Relaxed crystal structures

MoNiAs2 (P63/mmc), relaxed in r2SCAN:
{"group": "P6_3/mmc", "cell": {"a": 3.482, "c": 11.556}, "sites": [["Mo", "2b", 0, 0, 0.25], ["Ni", "2a", 0, 0, 0], ["As", "4f", "1/3", "2/3", 0.1128]]}

K2NiAs2 (Cmcm), relaxed in r2SCAN:
{"group": "Cmcm", "cell": {"a": 5.756, "b": 16.971, "c": 5.64}, "sites": [["K", "4c", 0, 0.2883, 0.25], ["K", "4c", 0, 0.5603, 0.25], ["Ni", "4c", 0, 0.0006, 0.25], ["As", "8f", 0, 0.111, 0.5084]]}

Cs4NiPtAs4 (C2/m), relaxed in r2SCAN:
{"group": "C2/m", "cell": {"a": 14.958, "b": 7.111, "c": 6.268, "beta": 91.21}, "sites": [["Cs", "4i", 0.4103, 0, 0.2557], ["Cs", "4i", 0.7918, 0, 0.2539], ["Ni", "2a", 0, 0, 0], ["Pt", "2c", 0, 0, 0.5], ["As", "8j", 0.0942, 0.1696, 0.2341]]}

YNiAs (P63/mmc), relaxed in r2SCAN:
{"group": "P6_3/mmc", "cell": {"a": 4.026, "c": 15.498}, "sites": [["Y", "2a", 0, 0, 0], ["Y", "2b", 0, 0, 0.25], ["Ni", "4f", "1/3", "2/3", 0.1318], ["As", "4f", "1/3", "2/3", 0.6215]]}

CsRbNiAs2 (Cmcm), relaxed in r2SCAN:
{"group": "Cmcm", "cell": {"a": 7.197, "b": 13.855, "c": 6.065}, "sites": [["Cs", "4c", 0, 0.3979, 0.25], ["Rb", "4c", 0, 0.7923, 0.25], ["Ni", "4a", 0, 0, 0], ["As", "8g", 0.1676, 0.0956, 0.25]]}

CsKNiAs2 (Cmcm), relaxed in r2SCAN:
{"group": "Cmcm", "cell": {"a": 7.161, "b": 13.396, "c": 5.978}, "sites": [["Cs", "4c", 0, 0.3943, 0.25], ["K", "4c", 0, 0.7939, 0.25], ["Ni", "4a", 0, 0, 0], ["As", "8g", 0.1684, 0.1006, 0.25]]}

BaNiAs2 (Cmcm), relaxed in r2SCAN:
{"group": "Cmcm", "cell": {"a": 5.81, "b": 12.608, "c": 5.85}, "sites": [["Ba", "4c", 0, 0.3617, 0.25], ["Ni", "4a", 0, 0, 0], ["As", "8g", 0.209, 0.1062, 0.25]]}

CsKNiAs2 (Cmcm), relaxed in r2SCAN:
{"group": "Cmcm", "cell": {"a": 6.563, "b": 15.938, "c": 5.777}, "sites": [["K", "4c", 0, 0.4283, 0.25], ["Cs", "4c", 0, 0.7884, 0.25], ["Ni", "4a", 0, 0, 0], ["As", "8g", 0.1833, 0.0889, 0.25]]}

CsKNiAs2 (Pmma), relaxed in r2SCAN:
{"group": "Pmma", "cell": {"a": 5.952, "b": 7.202, "c": 7.264}, "sites": [["Cs", "2f", 0.25, 0.5, 0.7904], ["K", "2e", 0.25, 0, 0.6315], ["Ni", "2a", 0, 0, 0], ["As", "4k", 0.25, 0.1685, 0.185]]}
